Relaxed structures from a DFT study of H2O2 adsorbed on bare C54-TiSi2(001)

They can include metastable forms and reference structures, such as a clean host or a free molecule. Learned potentials proposed many of the starting structures, and made any amorphous part.

A slab (2 H, 2 O, 64 Si and 32 Ti atoms), relaxed in RPBE with the first 48 atoms held:
100
Lattice="12.7079 0 0 -1.7856 12.6519 0 0 0 23.2944" pbc="T T F"
Si 5.026 0.257 5.064
Ti 2.271 0.791 5.064
Si 12.225 1.324 5.064
Si 9.568 1.839 5.064
Ti 6.813 2.372 5.064
Si 4.059 2.906 5.064
Si 1.402 3.42 5.064
Ti 11.355 3.954 5.064
Si 8.602 4.487 5.064
Si 5.944 5.002 5.064
Ti 3.19 5.535 5.064
Si 0.435 6.069 5.064
Si 10.486 6.583 5.064
Ti 7.733 7.117 5.064
Si 4.978 7.65 5.064
Si 2.321 8.165 5.064
Ti -0.433 8.698 5.064
Si 9.52 9.232 5.064
Si 6.863 9.746 5.064
Ti 4.109 10.28 5.064
Si 1.354 10.813 5.064
Si -1.302 11.327 5.064
Ti 8.651 11.861 5.064
Si 5.896 12.395 5.064
Ti 0 0 7.218
Si 9.954 0.534 7.218
Si 7.296 1.048 7.218
Ti 4.542 1.582 7.218
Si 1.788 2.115 7.218
Si 11.839 2.629 7.218
Ti 9.085 3.163 7.218
Si 6.33 3.697 7.218
Si 3.673 4.211 7.218
Ti 0.919 4.744 7.218
Si 10.872 5.278 7.218
Si 8.216 5.792 7.218
Ti 5.461 6.326 7.218
Si 2.707 6.86 7.218
Si 0.05 7.374 7.218
Ti 10.003 7.908 7.218
Si 7.249 8.441 7.218
Si 4.592 8.955 7.218
Ti 1.838 9.489 7.218
Si -0.917 10.023 7.218
Si 9.134 10.537 7.218
Ti 6.38 11.071 7.218
Si 3.626 11.604 7.218
Si 0.968 12.118 7.218
Si 9.102 6.803 9.327
Si 7.296 12.17 9.338
Ti 6.336 0.01 9.364
Si 3.581 0.573 9.411
Si 0.922 1.07 9.38
Ti 10.905 1.581 9.393
Si 8.13 2.129 9.383
Si 5.492 2.601 9.414
Ti 2.734 3.159 9.371
Si -0.026 3.719 9.407
Si 10.036 4.194 9.378
Ti 7.264 4.745 9.405
Si 4.529 5.257 9.389
Si 1.883 5.745 9.41
Ti -0.88 6.318 9.367
Si 6.385 7.381 9.431
Ti 3.653 7.906 9.44
Si 0.905 8.414 9.385
Si 5.441 10.064 9.446
Si 2.768 10.546 9.385
Si 10.007 11.58 9.441
Si 10.955 8.94 9.456
Ti 8.186 9.491 9.465
Ti 0.042 11.06 9.462
Si 8.738 7.915 11.408
Si 7.606 11.037 11.424
Ti 8.623 0.824 11.535
Si 10.387 2.971 11.515
Si 7.786 3.36 11.525
Si -0.411 5.033 11.547
Ti 9.549 5.505 11.524
Si 4.17 6.439 11.54
Ti 1.435 7.071 11.538
Si 3.189 9.388 11.531
Si 0.564 9.534 11.538
Ti 2.248 11.879 11.53
Si -0.534 12.575 11.528
Si 11.355 0.201 11.551
Si 5.881 1.251 11.582
Si 3.201 1.906 11.594
Ti 0.408 2.393 11.553
Ti 5.048 3.932 11.555
Si 2.265 4.399 11.592
Si 6.766 6.134 11.562
Si 11.353 7.556 11.594
Si 4.982 11.447 11.6
Ti 5.978 8.762 11.653
Ti 10.265 10.184 11.865
O 9.475 9.906 13.369
O 6.858 8.984 13.737
H 7.797 9.361 13.73
H 6.925 8.152 14.234

The free adsorbate (2 H and 2 O atoms), relaxed in optB88-vdW:
4
pbc="F F F"
O 0.442 -0.483 0.428
O -0.722 0.051 -0.297
H 1.105 -0.474 -0.287
H -0.825 0.907 0.157

A slab (2 H, 2 O, 64 Si and 32 Ti atoms), relaxed in rev-vdW-DF2 with the first 48 atoms held:
100
Lattice="12.6175 0 0 -1.7729 12.5619 0 0 0 23.1288" pbc="T T F"
Si 4.99 0.255 5.028
Ti 2.255 0.785 5.028
Si 12.138 1.314 5.028
Si 9.5 1.826 5.028
Ti 6.765 2.355 5.028
Si 4.03 2.885 5.028
Si 1.392 3.396 5.028
Ti 11.275 3.926 5.028
Si 8.541 4.455 5.028
Si 5.902 4.967 5.028
Ti 3.168 5.496 5.028
Si 0.432 6.026 5.028
Si 10.412 6.536 5.028
Ti 7.678 7.066 5.028
Si 4.942 7.595 5.028
Si 2.305 8.107 5.028
Ti -0.43 8.636 5.028
Si 9.453 9.166 5.028
Si 6.814 9.677 5.028
Ti 4.08 10.207 5.028
Si 1.344 10.736 5.028
Si -1.293 11.247 5.028
Ti 8.59 11.777 5.028
Si 5.855 12.306 5.028
Ti 0 0 7.167
Si 9.883 0.53 7.167
Si 7.244 1.041 7.167
Ti 4.51 1.571 7.167
Si 1.775 2.1 7.167
Si 11.755 2.611 7.167
Ti 9.02 3.141 7.167
Si 6.285 3.67 7.167
Si 3.647 4.181 7.167
Ti 0.912 4.71 7.167
Si 10.795 5.24 7.167
Si 8.157 5.751 7.167
Ti 5.422 6.281 7.167
Si 2.688 6.811 7.167
Si 0.049 7.322 7.167
Ti 9.932 7.852 7.167
Si 7.197 8.381 7.167
Si 4.559 8.892 7.167
Ti 1.825 9.421 7.167
Si -0.91 9.951 7.167
Si 9.069 10.462 7.167
Ti 6.334 10.992 7.167
Si 3.6 11.521 7.167
Si 0.961 12.032 7.167
Si 3.72 0.456 9.305
Si 0.784 1.094 9.26
Si 8.075 2.124 9.302
Si -0.039 3.755 9.309
Si 9.928 4.205 9.305
Ti 7.202 4.717 9.338
Si 4.485 5.272 9.346
Si 1.854 5.737 9.303
Ti 11.722 6.289 9.287
Si 9.003 6.794 9.313
Si 6.362 7.316 9.319
Ti 3.637 7.853 9.303
Si 0.895 8.379 9.3
Si 10.9 8.853 9.34
Si 5.435 9.939 9.306
Si 7.287 12.005 9.29
Ti 10.805 1.559 9.376
Si 5.344 2.639 9.411
Ti 2.697 3.13 9.39
Ti 8.165 9.403 9.367
Si 2.769 10.405 9.356
Ti 0.03 11.004 9.426
Si 9.948 11.497 9.357
Ti 4.567 12.535 9.356
Si 2.231 0.914 11.107
Ti 8.672 0.812 11.375
Si 6.104 1.425 11.408
Ti 0.253 2.47 11.424
Si 10.255 2.997 11.415
Si 2.115 4.53 11.409
Ti 1.438 7.047 11.435
Si 8.648 7.95 11.445
Ti 5.931 8.656 11.443
Si 7.769 10.932 11.441
Si 5.19 11.136 11.416
Si 11.579 0.106 11.519
Si 7.772 3.341 11.457
Si -0.441 5.096 11.506
Ti 9.452 5.475 11.462
Si 6.696 6.13 11.461
Si 4.107 6.591 11.47
Si 11.327 7.488 11.522
Si 3.246 9.138 11.513
Si 0.711 9.491 11.471
Ti 10.376 10.096 11.474
Ti 2.368 11.747 11.512
Ti 4.984 4.03 11.592
Si -0.224 11.47 12.242
O 5.04 0.794 12.65
H 4.62 1.573 13.124
O 4.582 3.332 13.318
H 4.044 3.735 14.017

A slab (2 H, 2 O, 64 Si and 32 Ti atoms), relaxed in vdW-DF2 with the first 48 atoms held:
100
Lattice="12.8861 0 0 -1.8106 12.8293 0 0 0 23.621" pbc="T T F"
Si 5.096 0.261 5.135
Ti 2.303 0.802 5.135
Si 12.396 1.342 5.135
Si 9.702 1.865 5.135
Ti 6.909 2.405 5.135
Si 4.116 2.946 5.135
Si 1.421 3.468 5.135
Ti 11.515 4.009 5.135
Si 8.722 4.55 5.135
Si 6.028 5.072 5.135
Ti 3.235 5.613 5.135
Si 0.442 6.154 5.135
Si 10.634 6.676 5.135
Ti 7.841 7.217 5.135
Si 5.048 7.757 5.135
Si 2.354 8.28 5.135
Ti -0.44 8.82 5.135
Si 9.654 9.361 5.135
Si 6.959 9.883 5.135
Ti 4.166 10.424 5.135
Si 1.373 10.964 5.135
Si -1.321 11.486 5.135
Ti 8.773 12.027 5.135
Si 5.979 12.568 5.135
Ti 0 0 7.319
Si 10.093 0.541 7.319
Si 7.399 1.063 7.319
Ti 4.606 1.604 7.319
Si 1.813 2.144 7.319
Si 12.005 2.666 7.319
Ti 9.212 3.207 7.319
Si 6.419 3.749 7.319
Si 3.725 4.27 7.319
Ti 0.931 4.811 7.319
Si 11.025 5.352 7.319
Si 8.331 5.873 7.319
Ti 5.538 6.415 7.319
Si 2.745 6.956 7.319
Si 0.05 7.478 7.319
Ti 10.144 8.019 7.319
Si 7.35 8.559 7.319
Si 4.656 9.081 7.319
Ti 1.864 9.622 7.319
Si -0.929 10.163 7.319
Si 9.262 10.685 7.319
Ti 6.469 11.226 7.319
Si 3.677 11.766 7.319
Si 0.982 12.288 7.319
Si -0.076 3.785 9.445
Si 3.769 0.51 9.507
Si 0.752 1.149 9.464
Si 8.186 2.166 9.51
Si 10.197 4.259 9.471
Ti 7.393 4.774 9.516
Si 4.601 5.346 9.515
Si 1.884 5.844 9.498
Ti -0.899 6.445 9.521
Si 9.243 6.91 9.501
Si 6.507 7.382 9.498
Ti 3.723 8.044 9.503
Si 0.918 8.609 9.486
Si 11.148 9.038 9.513
Si 5.554 10.17 9.47
Si 2.797 10.67 9.51
Si 7.439 12.231 9.468
Ti 6.452 0.005 9.566
Ti 10.99 1.601 9.646
Ti 2.747 3.241 9.564
Ti 8.346 9.555 9.566
Ti 0.011 11.259 9.596
Si 10.167 11.798 9.562
Si 5.495 2.692 9.701
Si 2.172 0.86 11.328
Ti 6.049 8.779 11.542
Ti 8.737 0.698 11.604
Ti 0.323 2.636 11.59
Si 9.051 3.253 11.585
Si 2.075 4.673 11.643
Ti 9.973 5.624 11.598
Si 4.257 6.628 11.62
Ti 1.633 7.292 11.602
Ti 10.587 10.323 11.636
Si 7.736 11.034 11.637
Si 5.231 11.285 11.644
Si 6.783 6.177 11.685
Si 8.797 7.953 11.687
Si 3.306 9.534 11.683
Si 0.754 9.721 11.693
Ti 2.406 12.049 11.698
Si 6.27 1.634 11.783
Si 11.743 7.847 11.819
Ti 4.918 4.109 11.868
Si 9.574 12.706 11.858
Si -0.306 5.604 12.142
Si 10.882 2 12.637
Si -0.192 11.669 12.554
O 5.051 0.792 12.865
H 4.583 1.46 13.412
O 4.58 3.491 13.642
H 4.232 3.909 14.441

A slab (2 H, 2 O, 64 Si and 32 Ti atoms), relaxed in optB88-vdW with the first 48 atoms held:
100
Lattice="12.6778 0 0 -1.7814 12.6219 0 0 0 23.2392" pbc="T T F"
Si 5.014 0.257 5.052
Ti 2.265 0.789 5.052
Si 12.195 1.321 5.052
Si 9.545 1.835 5.052
Ti 6.797 2.366 5.052
Si 4.05 2.899 5.052
Si 1.398 3.412 5.052
Ti 11.329 3.945 5.052
Si 8.581 4.476 5.052
Si 5.93 4.99 5.052
Ti 3.183 5.522 5.052
Si 0.434 6.054 5.052
Si 10.462 6.568 5.052
Ti 7.714 7.1 5.052
Si 4.966 7.632 5.052
Si 2.316 8.146 5.052
Ti -0.433 8.677 5.052
Si 9.498 9.21 5.052
Si 6.847 9.723 5.052
Ti 4.099 10.256 5.052
Si 1.351 10.787 5.052
Si -1.299 11.3 5.052
Ti 8.631 11.833 5.052
Si 5.883 12.365 5.052
Ti 0 0 7.201
Si 9.93 0.532 7.201
Si 7.279 1.046 7.201
Ti 4.532 1.578 7.201
Si 1.783 2.11 7.201
Si 11.811 2.623 7.201
Ti 9.063 3.156 7.201
Si 6.315 3.688 7.201
Si 3.665 4.201 7.201
Ti 0.916 4.733 7.201
Si 10.847 5.265 7.201
Si 8.196 5.779 7.201
Ti 5.448 6.311 7.201
Si 2.701 6.843 7.201
Si 0.049 7.357 7.201
Ti 9.98 7.889 7.201
Si 7.231 8.421 7.201
Si 4.581 8.934 7.201
Ti 1.834 9.466 7.201
Si -0.914 9.999 7.201
Si 9.113 10.512 7.201
Ti 6.364 11.045 7.201
Si 3.617 11.576 7.201
Si 0.966 12.089 7.201
Si 0.785 1.101 9.298
Si 8.113 2.139 9.333
Si -0.04 3.779 9.348
Si 9.98 4.216 9.346
Si 1.867 5.757 9.345
Ti 11.778 6.317 9.326
Ti 3.655 7.893 9.337
Si 0.891 8.424 9.343
Si 5.466 9.992 9.345
Si 7.322 12.059 9.323
Si 3.73 0.468 9.355
Ti 10.856 1.562 9.41
Ti 2.705 3.151 9.429
Ti 7.234 4.741 9.381
Si 4.503 5.305 9.389
Si 9.049 6.821 9.355
Si 6.396 7.349 9.356
Si 10.96 8.891 9.387
Ti 8.21 9.446 9.422
Si 2.781 10.453 9.399
Si 10.003 11.56 9.408
Ti 4.586 12.597 9.402
Si 5.351 2.658 9.46
Ti 0.031 11.049 9.466
Si 2.205 0.882 11.16
Ti 8.693 0.814 11.393
Si 6.128 1.459 11.452
Ti 0.243 2.483 11.456
Si 10.289 2.983 11.462
Si 7.819 3.344 11.5
Si 2.107 4.542 11.461
Ti 9.507 5.483 11.498
Si 6.715 6.177 11.508
Si 4.13 6.638 11.521
Ti 1.46 7.083 11.472
Si 8.709 7.955 11.499
Ti 5.972 8.703 11.47
Si 0.771 9.535 11.528
Ti 10.416 10.146 11.512
Si 7.797 11.016 11.488
Si 5.214 11.178 11.464
Ti 2.386 11.809 11.55
Si 11.619 0.104 11.581
Ti 5.01 4.066 11.637
Si -0.426 5.151 11.576
Si 11.394 7.502 11.592
Si 3.282 9.178 11.565
Si -0.203 11.476 12.316
O 5.065 0.815 12.686
H 4.641 1.576 13.172
O 4.626 3.378 13.373
H 4.087 3.782 14.068

A slab (2 H, 2 O, 64 Si and 32 Ti atoms), relaxed in RPBE with the first 48 atoms held:
100
Lattice="12.7079 0 0 -1.7856 12.6519 0 0 0 23.2944" pbc="T T F"
Si 5.026 0.257 5.064
Ti 2.271 0.791 5.064
Si 12.225 1.324 5.064
Si 9.568 1.839 5.064
Ti 6.813 2.372 5.064
Si 4.059 2.906 5.064
Si 1.402 3.42 5.064
Ti 11.355 3.954 5.064
Si 8.602 4.487 5.064
Si 5.944 5.002 5.064
Ti 3.19 5.535 5.064
Si 0.435 6.069 5.064
Si 10.486 6.583 5.064
Ti 7.733 7.117 5.064
Si 4.978 7.65 5.064
Si 2.321 8.165 5.064
Ti -0.433 8.698 5.064
Si 9.52 9.232 5.064
Si 6.863 9.746 5.064
Ti 4.109 10.28 5.064
Si 1.354 10.813 5.064
Si -1.302 11.327 5.064
Ti 8.651 11.861 5.064
Si 5.896 12.395 5.064
Ti 0 0 7.218
Si 9.954 0.534 7.218
Si 7.296 1.048 7.218
Ti 4.542 1.582 7.218
Si 1.788 2.115 7.218
Si 11.839 2.629 7.218
Ti 9.085 3.163 7.218
Si 6.33 3.697 7.218
Si 3.673 4.211 7.218
Ti 0.919 4.744 7.218
Si 10.872 5.278 7.218
Si 8.216 5.792 7.218
Ti 5.461 6.326 7.218
Si 2.707 6.86 7.218
Si 0.05 7.374 7.218
Ti 10.003 7.908 7.218
Si 7.249 8.441 7.218
Si 4.592 8.955 7.218
Ti 1.838 9.489 7.218
Si -0.917 10.023 7.218
Si 9.134 10.537 7.218
Ti 6.38 11.071 7.218
Si 3.626 11.604 7.218
Si 0.968 12.118 7.218
Si 0.79 1.106 9.319
Ti 11.806 6.332 9.349
Si 3.745 0.459 9.375
Ti 10.884 1.569 9.442
Si 8.128 2.137 9.367
Si -0.043 3.785 9.379
Si 10.002 4.235 9.37
Ti 7.253 4.754 9.405
Si 4.511 5.311 9.424
Si 1.876 5.778 9.368
Si 9.063 6.841 9.38
Si 6.412 7.374 9.385
Ti 3.663 7.909 9.359
Si 0.895 8.438 9.367
Si 10.985 8.914 9.413
Ti 8.226 9.472 9.433
Si 5.469 10.01 9.371
Si 2.792 10.477 9.426
Si 10.01 11.574 9.421
Si 7.342 12.092 9.357
Ti 4.598 12.628 9.427
Si 5.389 2.667 9.483
Ti 2.713 3.151 9.464
Ti 0.029 11.085 9.498
Si 2.221 0.873 11.18
Ti 8.734 0.82 11.453
Si 6.146 1.449 11.494
Ti 0.27 2.486 11.503
Si 10.341 3.029 11.487
Si 7.844 3.352 11.523
Si 2.126 4.579 11.489
Ti 9.525 5.513 11.547
Si 6.748 6.197 11.534
Si 4.137 6.656 11.549
Ti 1.448 7.1 11.52
Si 8.723 8 11.522
Ti 5.975 8.725 11.526
Si 7.833 11.025 11.513
Si 5.239 11.213 11.488
Si 11.718 0.098 11.586
Si -0.438 5.127 11.579
Si 11.412 7.534 11.598
Si 3.276 9.192 11.587
Si 0.728 9.556 11.553
Ti 10.453 10.165 11.567
Ti 2.389 11.821 11.599
Ti 5.046 4.082 11.704
Si -0.209 11.524 12.369
O 5.111 0.805 12.776
H 4.68 1.556 13.256
O 4.704 3.472 13.477
H 4.165 3.904 14.155

A slab (64 Si and 32 Ti atoms), relaxed in r2SCAN+rVV10 with the first 48 atoms held:
96
Lattice="12.5473 0 0 -1.763 12.492 0 0 0 23" pbc="T T F"
Si 4.962 0.254 5
Ti 2.242 0.781 5
Si 12.07 1.307 5
Si 9.447 1.816 5
Ti 6.727 2.342 5
Si 4.008 2.869 5
Si 1.384 3.377 5
Ti 11.212 3.904 5
Si 8.493 4.43 5
Si 5.869 4.939 5
Ti 3.15 5.465 5
Si 0.43 5.992 5
Si 10.354 6.5 5
Ti 7.635 7.027 5
Si 4.915 7.553 5
Si 2.292 8.062 5
Ti -0.428 8.588 5
Si 9.4 9.115 5
Si 6.776 9.623 5
Ti 4.057 10.15 5
Si 1.337 10.676 5
Si -1.286 11.184 5
Ti 8.542 11.711 5
Si 5.822 12.238 5
Ti 0 0 7.127
Si 9.828 0.527 7.127
Si 7.204 1.035 7.127
Ti 4.485 1.562 7.127
Si 1.765 2.088 7.127
Si 11.689 2.596 7.127
Ti 8.97 3.123 7.127
Si 6.25 3.65 7.127
Si 3.627 4.158 7.127
Ti 0.907 4.684 7.127
Si 10.735 5.211 7.127
Si 8.112 5.719 7.127
Ti 5.392 6.246 7.127
Si 2.673 6.773 7.127
Si 0.049 7.281 7.127
Ti 9.877 7.808 7.127
Si 7.157 8.334 7.127
Si 4.534 8.842 7.127
Ti 1.815 9.369 7.127
Si -0.905 9.896 7.127
Si 9.019 10.404 7.127
Ti 6.299 10.931 7.127
Si 3.58 11.457 7.127
Si 0.956 11.965 7.127
Si 3.668 0.466 9.246
Si 0.803 1.11 9.23
Ti 3.623 7.802 9.229
Si 7.226 11.968 9.24
Ti 10.751 1.561 9.254
Si 8.028 2.107 9.251
Si 5.382 2.615 9.305
Ti 2.697 3.119 9.331
Si -0.041 3.704 9.263
Si 9.9 4.108 9.272
Ti 7.169 4.679 9.278
Si 4.46 5.244 9.287
Si 1.852 5.709 9.256
Ti 11.663 6.252 9.251
Si 8.972 6.713 9.269
Si 6.358 7.255 9.272
Si 0.877 8.343 9.251
Si 10.832 8.822 9.31
Ti 8.125 9.34 9.345
Si 5.398 9.865 9.256
Si 2.763 10.335 9.301
Ti 4.507 12.486 9.346
Ti 0.019 10.953 9.389
Si 9.852 11.509 9.359
Si 2.263 0.929 11.098
Ti 8.362 0.75 11.349
Si 5.535 1.475 11.416
Ti 0.262 2.455 11.398
Si 7.629 3.262 11.356
Ti 4.99 4.025 11.423
Si 2.19 4.539 11.36
Si -0.33 5.045 11.414
Ti 9.495 5.339 11.389
Si 6.716 6.036 11.41
Si 4.098 6.617 11.412
Ti 1.429 7.026 11.385
Si 8.673 7.789 11.415
Ti 5.959 8.58 11.389
Si 0.734 9.452 11.414
Ti 10.23 10.101 11.418
Si 7.597 10.882 11.358
Si 5.059 10.988 11.371
Ti 2.359 11.641 11.432
Si 11.101 0.353 11.535
Si 10.127 2.659 11.463
Si 11.253 7.525 11.451
Si 3.276 9.005 11.459
Si -0.227 11.415 12.158
